Relaxed structures: amorphous Si56Zr24Al20 oxynitride with 10% N

A learned potential made each cell by melting and quenching, and DFT then relaxed it at 0 K.

A cell of the glass, with its volume free (Al7N7O58Si20Zr9), relaxed in r2SCAN+rVV10:
101
Lattice="10.9056 0 0 0 10.9056 0 0 0 10.9056" pbc="T T T"
O 4.05 1.77 0.237
O 0.482 3.744 0.266
O 5.744 9.19 0.439
Zr 8.204 1.356 0.618
O 3.485 4.231 0.606
O 8.34 10.169 0.635
O 6.11 4.599 0.653
Zr 4.383 10.751 0.674
Si 0.638 2.258 0.85
Al 7.764 4.196 1.044
Si 9.783 6.632 1.061
O 4.828 6.743 1.11
Al 3.11 7.171 1.096
O 10.169 1.574 1.294
Si 3.398 2.758 1.342
O 8.622 5.619 1.38
O 0.324 5.97 1.515
Si 6.917 9.764 1.518
N 6.247 0.446 1.628
O 3.023 8.806 1.703
O 9.565 8.052 1.774
O 1.923 2.417 1.899
O 7.475 2.738 2.011
O 4.617 3.034 2.435
Zr 4.927 5.2 2.427
O 2.686 5.977 2.415
O 3.49 0.179 2.46
Al 6.051 1.894 2.737
N 7.137 8.806 2.814
Si 1.137 5.934 2.94
Si 2.727 9.773 3.009
Si 8.616 8.242 3.177
O 1.13 9.884 3.285
O 6.675 5.036 3.457
O 0.74 7.321 3.617
O 0.726 4.663 3.843
O 8.648 6.777 3.927
O 9.662 9.092 4.117
Si 0.333 8.797 4.216
O 5.79 1.662 4.406
Si 7.953 5.407 4.406
O 4.34 6.15 4.41
O 9.102 4.246 4.488
O 3.279 9.243 4.479
O 4.065 3.625 4.943
Si 10.612 4.363 5.117
O 1.753 0.99 5.617
Si 5.053 2.444 5.576
Si 3.735 5.06 5.553
Al 4.983 7.263 5.698
N 0.882 8.657 5.828
Si 2.546 8.931 5.949
O 7.505 5.723 5.981
O 6.471 8.057 6.017
O 10.695 5.67 6.116
N 0.279 3.225 6.261
O 2.347 5.206 6.29
O 3.42 7.646 6.439
Si 0.512 1.599 6.518
O 6.148 3.227 6.489
O 10.188 0.577 6.66
O 4.759 5.671 6.736
Si 2.859 0.751 6.806
N 4.271 1.563 6.781
Si 7.619 7.209 6.814
Al 10.83 7.342 6.778
O 9.121 7.716 7.018
O 7.621 1.033 7.143
N 3.077 10.019 7.158
Al 0.914 4.725 7.378
Si 9.012 0.635 7.812
Zr 6.343 4.707 7.825
O 1.557 1.121 7.995
O 1.009 6.734 8.074
Zr 6.042 1.482 8.247
O 8.071 3.907 8.215
O 6.912 6.702 8.206
Zr 3.144 6.496 8.33
Si 3.908 9.726 8.634
O 8.79 10.156 8.615
O 9.655 1.828 8.813
O 10.522 4.416 8.753
O 2.176 4.646 8.78
O 5.419 3.28 9.041
N 4.3 8.161 9.009
O 5.12 10.738 8.986
Si 9.281 3.404 9.117
O 4.868 5.65 9.376
Si 1.373 0.205 9.502
O 0.266 9.986 9.634
O 2.84 10.381 9.789
O 7.16 1.378 9.901
Zr 5.863 7.405 10.145
Zr 9.337 9.018 10.118
Zr 0.859 5.404 10.197
O 7.761 7.872 10.306
Al 4.834 4.202 10.381
O 10.226 6.948 10.42
O 2.396 6.738 10.47
O 1.298 1.362 10.573
O 8.716 3.418 10.665

A cell of the glass, with its volume free (Al8N6O59Si20Zr8), relaxed in r2SCAN+rVV10:
101
Lattice="11.0934 0 0 0 11.0934 0 0 0 11.0934" pbc="T T T"
O 6.781 5.393 0.033
Zr 1.75 7.718 0.195
Si 4.519 8.274 0.19
O 10.74 6.982 0.343
Zr 3.029 3.862 0.386
Si 9.53 3.394 0.49
Si 5.286 5.481 0.497
O 1.903 5.693 0.529
Si 10.005 8.413 0.601
O 3.263 1.761 0.795
N 11.02 4.054 0.939
O 3.243 8.958 1.046
O 5.003 6.995 1.055
O 0.331 9.138 1.207
O 4.622 4.375 1.484
Si 0.569 10.818 1.458
O 8.827 8.394 1.652
O 8.609 2.973 1.764
O 10.276 0.118 2.146
O 1.964 3.119 2.226
Si 2.703 1.578 2.358
N 1.873 0.084 2.459
Si 0.535 3.859 2.497
Al 3.155 9.874 2.617
O 4.657 10.662 2.598
O 7.136 10.046 2.763
Si 8.065 8.75 3.06
Si 9.107 2.765 3.316
O 10.731 2.766 3.303
O 0.718 5.128 3.483
O 7.254 7.502 3.619
Si 5.871 10.65 3.612
O 3.464 1.811 3.727
O 2.931 8.651 3.757
Al 9.921 11.006 3.831
O 8.76 1.308 4.012
O 9.192 9.356 4.104
O 8.559 3.943 4.235
O 6.164 0.963 4.31
O 2.884 4.385 4.807
Si 1.52 5.259 4.908
O 4.47 6.739 4.882
Al 6.249 6.84 4.852
O 5.63 9.63 4.899
Si 3.171 7.719 5.012
O 1.84 6.818 5.162
Al 7.519 1.156 5.338
Al 3.194 1.763 5.422
N 6.529 5.173 5.505
N 10.666 10.896 5.473
O 2.86 0.009 5.745
Si 7.913 4.239 5.726
Zr 4.611 4.472 5.861
Al 9.536 9.501 6.075
O 7.745 10.528 6.146
O 4.453 2.59 6.272
N 7.547 2.661 6.345
O 0.755 4.768 6.252
O 6.445 7.883 6.328
O 9.125 7.801 6.363
O 3.264 8.575 6.423
Si 6.366 9.582 6.398
O 1.744 2.164 6.487
O 9.056 5.096 6.611
Zr 0.856 0.321 6.857
Si 3.435 10.101 6.896
O 5.042 10.344 7.254
Si 9.095 6.549 7.373
O 3.558 5.004 7.534
Zr 1.787 3.948 7.715
O 10.516 9.58 7.716
Si 7.682 2.371 8.008
Si 6.522 7.478 7.991
O 9.286 1.967 8.075
O 2.438 10.54 8.118
O 6.853 9.124 8.165
O 5.084 6.992 8.391
N 7.771 6.496 8.466
O 10.349 6.902 8.486
O 6.962 1.042 8.623
O 0.535 1.206 8.74
O 7.234 3.63 8.87
O 0.019 3.708 8.933
Si 10.639 8.519 8.932
Al 3.635 6.153 8.971
Si 10.424 2.219 9.144
O 1.794 5.659 9.097
Zr 5.928 10.638 9.314
O 2.541 2.926 9.641
O 1.011 8.455 9.616
Al 7.638 5.089 9.671
O 4.261 0.321 9.775
Zr 2.409 0.922 9.925
O 3.48 7.634 10.147
O 9.628 8.946 10.2
O 4.291 5.111 10.288
Zr 0.14 5.322 10.316
O 9.153 4.62 10.519
O 9.781 2.088 10.629
O 5.68 9.22 10.776
O 0.945 0.238 11.08

A cell of the glass, with its volume free (Al7N7O60Si21Zr9), relaxed in r2SCAN+rVV10:
104
Lattice="11.115 0 0 0 11.115 0 0 0 11.115" pbc="T T T"
N 1.814 2.108 0.102
Al 4.155 10.165 0.221
Al 3.7 1.8 0.401
O 0.261 9.317 0.377
Si 8.997 6.4 0.455
O 7.403 6.76 0.471
Si 9.778 9.33 0.635
N 5.418 8.803 0.735
Si 0.366 2.137 0.909
O 3.303 5.055 1.341
O 3.317 0.177 1.382
O 9.473 5.157 1.359
O 9.502 7.794 1.439
Si 2.14 6.271 1.503
O 4.608 2.466 1.835
O 9.358 10.382 1.751
O 0.405 0.854 1.927
O 0.105 3.39 1.864
O 0.776 5.852 2.221
O 2.733 7.512 2.315
Si 5.975 9.286 2.316
O 5.88 10.885 2.319
Al 4.486 4.183 2.412
Si 10.678 4.792 2.401
O 5.982 5.005 2.519
O 7.475 8.839 2.755
Zr 2.157 0.591 3.021
Al 5.362 1.266 3.032
Si 8.656 7.788 2.973
O 8.109 6.32 3.067
Zr 9.851 0.451 3.254
O 9.042 2.19 3.487
O 5.1 8.569 3.503
O 1.978 2.486 3.571
Si 6.93 5.434 3.738
Al 3.388 8.176 3.738
O 10.321 4.858 3.961
O 6.517 1.943 4.054
O 4.011 4.057 4.071
O 2.811 9.835 4.106
O 4.041 0.833 4.163
O 9.615 8.059 4.217
O 0.558 0.085 4.283
O 7.635 4.231 4.54
Si 7.856 2.63 4.56
Si 2.604 3.552 4.627
O 8.93 10.678 4.769
O 6.31 6.424 4.856
O 1.844 4.934 5.064
Si 3.735 10.713 5.215
O 3.591 7.388 5.288
Zr 5.722 8.069 5.732
Zr 11.016 5.097 5.824
Zr 9.471 9.224 5.865
O 4.97 9.98 5.865
Si 0.884 10.769 5.861
O 8.343 2.207 6.042
O 0.403 9.232 5.999
O 2.649 2.865 6.085
N 2.494 0.146 6.288
O 10.906 3.355 6.532
O 7.58 8.645 6.723
N 10.919 0.554 6.773
Al 9.855 2.043 6.81
Zr 3.201 6.047 6.788
O 1.15 6.314 6.981
Si 2.748 1.639 7.107
O 5.031 7.144 7.34
O 4.264 1.81 7.655
O 9.985 5.638 7.667
O 9.562 9.827 7.991
N 4.544 4.708 8.107
Si 10.521 0.001 8.298
O 1.777 1.927 8.387
O 7.424 5.603 8.467
O 9.541 1.364 8.621
Si 4.73 3.093 8.584
Al 5.791 6.112 8.562
O 2.785 6.569 8.713
Zr 7.718 9.32 8.749
Si 8.929 5.312 8.888
O 6.695 10.961 8.869
Zr 0.616 6.401 8.996
O 6.173 2.53 9.075
O 0.741 8.337 9.127
O 8.964 3.719 9.382
O 6.455 7.942 9.427
O 0.483 10.863 9.447
O 1.441 4.343 9.49
Si 2.035 2.83 9.72
Si 6.364 1.103 9.824
Si 9.047 2.235 9.98
N 3.749 3.077 10.025
Zr 3.37 5.281 10.144
N 9.692 6.309 10.059
Si 1.174 9.519 10.13
O 5.168 6.225 10.408
O 2.746 9.688 10.409
O 8.786 9.342 10.495
O 7.75 1.488 10.626
O 5.012 0.635 10.695
O 10.206 2.021 11.044
O 1.855 6.503 11.03
Si 6.089 7.497 10.967

A cell of the glass, with its volume free (Al7N7O60Si21Zr9), relaxed in r2SCAN+rVV10:
104
Lattice="11.1073 0 0 0 11.1073 0 0 0 11.1073" pbc="T T T"
Zr 2.706 6.41 0.012
O 2.691 8.973 0.019
O 6.47 6.842 0.104
Si 5.218 1.102 0.248
O 8.043 9.336 0.395
Si 10.272 3.024 0.556
Si 9.589 9.013 0.6
O 6.598 0.369 0.687
O 2.518 4.522 0.727
O 2.011 0.417 0.922
O 5.123 9.1 0.995
O 10.622 10.134 1.014
O 1.267 7.031 1.144
Al 3.372 10.092 1.221
O 10.324 1.539 1.29
Si 5.712 7.547 1.355
Al 0.41 0.308 1.582
O 4.403 1.274 1.645
N 10.342 4.223 1.646
Al 6.787 9.848 1.583
O 9.865 7.846 1.724
O 4.557 6.482 1.805
Zr 8.166 1.293 1.937
Si 0.251 7.509 2.263
O 6.842 8.074 2.408
O 8.199 10.585 2.697
Si 4.914 2.204 2.936
N 6.628 2.29 2.887
O 4.264 3.649 2.925
N 3.199 10.072 3.119
Si 10.308 3.634 3.172
O 0.895 8.708 3.154
Al 4.696 5.302 3.278
O 0.721 0.205 3.361
O 9.157 2.393 3.395
O 11.095 6.353 3.362
O 5.925 10.188 3.369
Si 1.657 9.959 3.81
Si 4.528 10.683 4.012
N 0.461 3.072 4.142
N 6.363 5.147 4.129
O 8.413 6.937 4.116
O 4.447 1.217 4.164
O 9.377 4.629 4.183
Zr 7.664 8.978 4.185
Si 9.834 6.191 4.311
Zr 7.482 3.42 4.383
O 3.62 6.027 4.407
Al 0.077 1.341 4.59
O 9.758 9.081 5.025
Si 7.122 6.263 5.12
O 9.798 0.68 5.364
O 1.422 9.959 5.433
N 6.525 7.785 5.527
O 4.532 10.18 5.571
Si 0.997 3.41 5.719
Si 2.952 5.801 5.821
O 10.369 6.534 5.77
O 2.328 4.281 5.93
O 7.759 10.147 6.035
Si 9.385 10.376 5.984
O 1.114 1.743 6.139
O 7.017 2.652 6.117
O 1.843 6.966 6.061
O 7.973 5.493 6.332
Zr 0.396 8.199 6.385
O 10.956 4.035 6.671
Si 4.595 10.819 7.038
O 4.001 5.93 7.067
O 10.423 10.141 7.242
O 5.822 0.679 7.32
Zr 1.144 0.046 7.398
Zr 9.696 5.325 7.43
Zr 6.625 8.573 7.382
Si 6.315 2.221 7.495
O 3.189 0.203 7.599
O 5.052 3.109 7.927
O 1.605 9.109 7.894
O 4.872 9.51 8.04
O 10.51 7.216 8.053
O 8.336 8.753 8.322
Si 4.479 6.315 8.54
N 6.093 6.858 8.536
O 7.416 2.207 8.71
O 9.329 3.979 8.829
Si 9.42 7.855 9.088
Zr 3.036 9.44 9.229
O 3.481 7.419 9.275
O 1.463 0.184 9.359
Al 4.517 3.435 9.527
O 8.592 6.501 9.513
Si 8.082 3.367 9.618
O 4.293 5.16 9.7
O 1.531 5.344 9.735
Si 6.999 6.203 9.824
O 2.81 2.78 9.915
O 7.007 4.564 9.93
O 10.213 8.5 10.286
Al 2.421 1.103 10.47
Si 1.731 3.959 10.537
O 4.058 0.169 10.556
O 5.441 2.484 10.638
O 0.434 2.962 10.613
O 8.725 2.73 11.01

A cell of the glass, with its volume free (Al8N6O59Si20Zr8), relaxed in r2SCAN+rVV10:
101
Lattice="11.1244 0 0 0 11.1244 0 0 0 11.1244" pbc="T T T"
Al 10.698 9.672 0.11
O 0.931 5.685 0.518
O 1.584 0.596 0.636
Zr 10.63 4.096 0.588
Zr 5.081 3.33 0.717
O 3.216 4.235 0.724
Si 7.907 9.27 0.729
O 9.382 8.623 1.011
O 0.735 8.662 0.967
O 10.87 2.277 1.317
Al 1.293 7.111 1.439
Al 5.717 8.573 1.503
O 4.121 9.076 1.593
Si 0.436 0.885 1.745
O 5.56 1.725 1.664
O 10.609 10.668 1.703
O 9.557 4.88 2.057
O 7.083 9.483 2.068
O 2.793 6.706 2.239
O 5.188 4.464 2.479
Al 10.526 8.871 2.503
Zr 2.841 4.611 2.705
Al 3.676 8.065 2.913
O 3.197 2.521 3.012
O 0.296 7.274 2.953
O 5.466 7.449 2.96
O 1.027 0.975 3.246
O 7.984 6.567 3.177
O 0.96 4.76 3.258
Si 8.943 5.27 3.478
Zr 5.181 1.373 3.597
Si 2.348 1.508 4.012
Si 6.678 7.045 3.987
Si 0.448 6.068 4.084
O 9.854 9.027 4.101
Si 5.277 4.562 4.155
O 6.207 10.941 4.208
O 8.261 4.057 4.294
O 2.949 8.794 4.269
N 3.511 0.36 4.402
N 3.736 5.178 4.457
O 10.065 5.797 4.58
O 5.606 3.063 4.652
O 6.238 5.722 4.823
O 7.042 8.347 4.891
O 1.94 2.413 5.279
O 1.453 6.315 5.325
Si 6.351 9.816 5.342
Si 3.289 10.026 5.284
Si 2.944 5.784 5.811
Zr 9.287 8.809 5.927
O 9.545 2.035 6.025
N 4.83 9.474 6.048
O 7.707 10.285 6.149
Zr 8.429 3.501 6.2
O 2.105 10.201 6.387
O 7.13 1.894 6.623
O 3.694 6.981 6.593
Al 8.673 0.608 6.711
O 8.66 7.046 6.742
O 10.09 10.609 6.691
Si 2.184 2.986 6.754
O 2.813 4.493 6.794
O 0.009 8.248 6.992
Si 4.576 8.214 7.221
O 0.735 3.059 7.406
O 3.274 2.097 7.596
O 9.673 4.788 7.599
Zr 0.625 10.285 7.808
O 5.863 7.68 7.972
Si 8.975 6.254 8.097
Si 7.058 1.851 8.277
Al 0.139 4.347 8.335
O 1.175 5.902 8.323
Si 0.407 7.347 8.282
O 3.697 8.879 8.405
N 8.224 0.696 8.54
O 7.529 3.441 8.487
O 8.05 9.058 8.828
O 5.578 1.757 8.888
O 1.627 0.384 9.022
Si 4.056 2.305 8.984
O 10.15 6.943 9.019
O 1.299 8.466 9.086
N 7.694 6.041 9.169
Al 6.977 7.76 9.283
Si 8.714 10.444 9.401
O 3.986 3.846 9.505
N 10.386 10.2 9.563
Si 2.846 8.546 9.707
Si 7.72 4.48 9.797
O 0.786 3.913 9.928
Zr 2.427 5.112 10.176
O 3.567 1.465 10.32
Si 2.41 0.297 10.412
O 9.192 4.103 10.383
O 3.056 7.076 10.357
O 2.933 9.89 10.576
O 6.591 4.116 10.891
O 8.095 10.576 10.948
O 6.741 8.219 11.1

A cell of the glass, with its volume free (Al6N6O56Si19Zr9), relaxed in r2SCAN+rVV10:
96
Lattice="10.6877 0 0 0 10.6877 0 0 0 10.6877" pbc="T T T"
Si 8.016 9.388 0.021
O 2.17 4.516 0.38
O 5.255 6.416 0.464
Si 1.243 3.297 0.672
Al 3.531 5.562 0.785
Zr 6.604 4.389 1.148
Si 5.55 7.845 1.153
Si 9.818 5.465 1.321
N 7.844 2.649 1.352
N 10.431 3.874 1.364
O 4.406 8.989 1.353
Al 1.384 7.486 1.639
O 8.393 9.464 1.597
O 1.927 2.262 1.711
O 9.864 1.272 1.757
Zr 0.986 0.112 1.884
O 4.593 4.448 1.95
O 8.332 5.369 1.926
O 2.863 6.708 1.871
Zr 7.603 0.547 2.094
Si 9.352 2.831 2.134
O 10.628 6.478 2.307
O 5.683 0.295 2.403
O 1.016 9.001 2.397
O 6.051 7.409 2.627
Si 4.364 10.03 2.618
O 3.006 0.237 2.658
Al 2.583 1.892 3.282
Si 4.792 4.056 3.525
O 6.458 4.065 3.563
O 9.252 3.105 3.736
N 4.113 2.565 3.921
O 0.979 1.42 3.957
Al 9.898 6.631 4.047
O 9.548 8.308 4.025
Si 5.79 8.075 4.112
N 4.393 9.096 4.069
O 6.998 9.151 4.145
O 8.721 0.213 4.247
Al 7.972 4.13 4.491
O 4.107 5.107 4.524
Si 8.509 9.3 4.718
O 8.488 5.78 4.884
O 0.501 5.931 5.006
Zr 10.124 1.63 5.25
N 5.744 6.973 5.406
Si 4.305 2.115 5.548
Si 3.91 9.769 5.572
O 4.613 0.539 5.683
Si 4.261 6.172 5.722
O 2.845 7.012 5.667
O 2.303 9.963 5.771
O 8.076 3.02 5.919
Si 1.309 6.742 6.105
O 2.892 2.414 6.229
O 5.495 2.964 6.211
O 8.272 8.608 6.223
O 10.468 10.591 6.19
O 0.459 8.113 6.339
Zr 7.527 6.836 6.615
Si 0.963 9.627 6.59
O 0.393 2.523 6.717
O 4.42 8.921 6.841
Si 6.878 3.172 7.025
O 4.154 5.463 7.213
Si 1.837 2.434 7.455
O 6.863 4.747 7.48
O 1.331 6.271 7.704
O 9.088 6.344 8.098
O 6.667 10.223 8.075
O 6.238 7.259 8.217
O 2.086 1.047 8.269
O 6.833 2.135 8.266
Al 2.674 5.29 8.285
O 1.17 9.416 8.264
O 9.089 0.999 8.433
O 2.181 3.684 8.358
Zr 5.247 9.006 8.583
Si 7.508 0.719 8.745
Zr 5.517 5.45 9.057
Zr 10.681 7.665 9.063
O 9.046 3.77 9.153
Si 2.118 10.447 9.232
Si 8.771 5.327 9.33
O 3.602 9.844 9.372
O 3.577 5.947 9.605
O 9.106 8.709 9.738
Zr 9.409 2.076 10.1
O 7.387 5.562 10.111
O 0.65 2.369 10.161
O 5.541 3.865 10.232
N 7.677 0.378 10.447
O 9.894 5.945 10.421
O 1.08 7.68 10.578
O 1.363 10.553 10.647
O 6.538 8.571 10.684
